Relaxed surfaces of Pt5TlP (P4/mmm)

Miller indices refer to the conventional cell with roughly a = 4.0 Å, c = 7.0 Å. A slab's termination, or an adsorbate's site, needn't be the most stable one. Unless it was free, the lattice is the bulk crystal's, which may come from another functional.

A (001) slab with CH3 added as an adsorbate (CH3P2Pt10Tl2), relaxed in RPBE with the first 6 atoms held:
18
Lattice="4.0274 4.0274 0 -4.0274 4.0274 0 0 0 19.4505" pbc="T T F"
Pt 0 2.014 5.999
Pt -2.014 4.027 5.999
Pt 2.014 4.027 5.999
Pt 0 6.041 5.999
P 0 0 7.371
P 0 4.027 7.371
Pt 0.01 2.001 8.848
Pt 2.042 4.027 8.85
Pt 0.01 6.054 8.848
Pt -2.026 4.027 8.85
Pt 0.012 4.027 10.783
Tl -2.007 2.024 11.238
Pt 4.021 4.027 11.237
Tl -2.007 6.031 11.238
C 3.962 4.027 13.374
H 2.923 4.027 13.726
H 0.434 0.89 13.775
H 0.434 7.165 13.775
